Relaxed crystal structures

Ge3As2Te6 (R-3m), relaxed in vdW-DF-cx:
{"group": "R-3m", "cell": {"a": 4.133, "c": 59.491}, "sites": [["Ge", "3a", 0, 0, 0], ["Ge", "6c", 0, 0, 0.2745], ["As", "6c", 0, 0, 0.4516], ["Te", "6c", 0, 0, 0.0874], ["Te", "6c", 0, 0, 0.1891], ["Te", "6c", 0, 0, 0.3625]]}

K2MgGeTe4 (I-42m), relaxed in vdW-DF-cx:
{"group": "I-42m", "cell": {"a": 8.499, "c": 7.135}, "sites": [["K", "4c", 0, 0.5, 0], ["Mg", "2a", 0, 0, 0], ["Ge", "2b", 0, 0, 0.5], ["Te", "8i", 0.1723, 0.1723, 0.2722]]}

Sc2GeTe4 (C2/m), relaxed in vdW-DF-cx:
{"group": "C2/m", "cell": {"a": 15.326, "b": 4.109, "c": 7.14, "beta": 116.08}, "sites": [["Sc", "4i", 0.2577, 0, 0.2784], ["Ge", "2a", 0, 0, 0], ["Te", "4i", 0.1192, 0, 0.4583], ["Te", "4i", 0.3652, 0, 0.0264]]}

Sc2GeTe4 (R-3m), relaxed in vdW-DF-cx:
{"group": "R-3m", "cell": {"a": 4.113, "c": 40.523}, "sites": [["Sc", "6c", 0, 0, 0.4233], ["Ge", "3a", 0, 0, 0], ["Te", "6c", 0, 0, 0.1278], ["Te", "6c", 0, 0, 0.2902]]}
